Relaxed structures: Fm-3m Co2MnGe(110) on P-4m2 AlGaAs2(100) [zincblende (110)]

1 cell of Co2MnGe(110) on 1 of AlGaAs2(100), with [1-10] along [010]; the film is strained by +0.1% and −0.3% in the plane and +0.1% along its normal. The learned potential PET-MAD placed the film on the substrate, for up to three pairs of terminations. DFT then relaxed up to 6 Å on each side of the interface, with the rest of the substrate held and the rest of the film rigid, and the same atoms of each slab alone.

The interface (6 Al, 12 As, 12 Co, 6 Ga, 6 Ge and 6 Mn atoms), relaxed in r2SCAN+rVV10:
48
Lattice="3.9959 0 0 0 5.6719 0 0 0 48" pbc="T T F"
As 1.995 4.082 6.873
Ga 3.993 5.254 7.565
Al 1.998 2.846 9.005
As 3.994 1.431 9.123
As 2.001 4.216 11.077
Ga 0.004 5.653 11.121
As 0 1.421 13.099
Al 1.998 2.836 13.099
Ga 0 0 15.097
As 1.998 4.251 15.097
As 0 1.421 17.095
Al 1.998 2.836 17.095
Ga 0 0 19.093
As 1.998 4.251 19.093
As 0 1.421 21.091
Al 1.998 2.836 21.091
Ga 0 0 23.089
As 1.998 4.251 23.089
As 3.989 1.417 25.085
Al 1.991 2.83 25.086
As 1.986 4.24 27.087
Ga 3.985 5.659 27.069
Al 1.983 2.867 29.093
As 3.976 1.181 29.222
Co 3.953 2.79 31.014
Mn 1.962 1.268 31.091
Ge 1.958 4.236 31.22
Co 3.957 5.568 31.164
Ge 3.955 1.336 33.128
Co 1.956 2.726 33.121
Mn 3.954 4.141 33.129
Co 1.957 5.597 33.173
Co 3.951 2.735 35.138
Ge 1.953 4.15 35.15
Co 3.951 5.569 35.139
Mn 1.952 1.321 35.156
Ge 3.947 1.317 37.153
Co 1.95 2.735 37.153
Mn 3.947 4.153 37.153
Co 1.95 5.571 37.153
Mn 1.95 1.317 39.161
Co 3.947 2.735 39.161
Ge 1.95 4.153 39.161
Co 3.947 5.571 39.161
Ge 3.947 1.317 41.168
Co 1.95 2.735 41.168
Mn 3.947 4.153 41.168
Co 1.95 5.571 41.168

The strained slab of Fm-3m Co2MnGe(110) alone (12 Co, 6 Ge and 6 Mn atoms), relaxed in r2SCAN+rVV10:
24
Lattice="3.9959 0 0 0 5.6719 0 0 0 23.04" pbc="T T F"
Co 3.688 0.043 6.534
Mn 1.69 1.519 6.489
Co 3.688 2.995 6.534
Ge 1.69 4.355 6.508
Co 1.69 0.105 8.525
Ge 3.688 1.519 8.49
Co 1.69 2.934 8.525
Mn 3.688 4.355 8.526
Co 3.688 0.106 10.519
Mn 1.69 1.519 10.522
Co 3.688 2.932 10.519
Ge 1.69 4.355 10.518
Co 1.69 0.101 12.524
Ge 3.688 1.519 12.524
Co 1.69 2.937 12.524
Mn 3.688 4.355 12.524
Co 3.688 0.101 14.531
Mn 1.69 1.519 14.531
Co 3.688 2.937 14.531
Ge 1.69 4.355 14.531
Co 1.69 0.101 16.538
Ge 3.688 1.519 16.538
Co 1.69 2.937 16.538
Mn 3.688 4.355 16.538

The interface (6 Al, 12 As, 12 Co, 6 Ga, 6 Ge and 6 Mn atoms), relaxed in r2SCAN+rVV10:
48
Lattice="3.9959 0 0 0 5.6719 0 0 0 48" pbc="T T F"
As 3.987 1.241 6.879
Al 1.989 2.427 7.536
Ga 0 0.022 9.026
As 1.997 4.26 9.118
As 3.993 1.405 11.093
Al 1.996 2.828 11.118
Ga 0 0 13.103
As 1.998 4.251 13.103
As 0 1.421 15.101
Al 1.998 2.836 15.101
Ga 0 0 17.099
As 1.998 4.251 17.099
As 0 1.421 19.097
Al 1.998 2.836 19.097
Ga 0 0 21.095
As 1.998 4.251 21.095
As 0 1.421 23.093
Al 1.998 2.836 23.093
As 1.992 4.247 25.096
Ga 3.991 5.662 25.082
As 3.986 1.413 27.075
Al 1.988 2.829 27.091
Ga 3.992 0.058 29.076
As 1.987 4.012 29.225
Co 1.961 5.652 30.993
Mn 3.965 4.138 31.076
Ge 3.962 1.44 31.203
Co 1.964 2.761 31.167
Mn 1.965 1.334 33.118
Ge 1.966 4.206 33.12
Co 3.964 5.597 33.102
Co 3.964 2.794 33.163
Ge 3.956 1.349 35.138
Co 1.959 2.766 35.125
Mn 3.957 4.192 35.143
Co 1.958 5.603 35.126
Mn 1.963 1.351 37.141
Co 3.961 2.769 37.141
Ge 1.963 4.187 37.141
Co 3.961 5.605 37.141
Ge 3.961 1.351 39.148
Co 1.963 2.769 39.148
Mn 3.961 4.187 39.148
Co 1.963 5.605 39.148
Mn 1.963 1.351 41.156
Co 3.961 2.769 41.156
Ge 1.963 4.187 41.156
Co 3.961 5.605 41.156
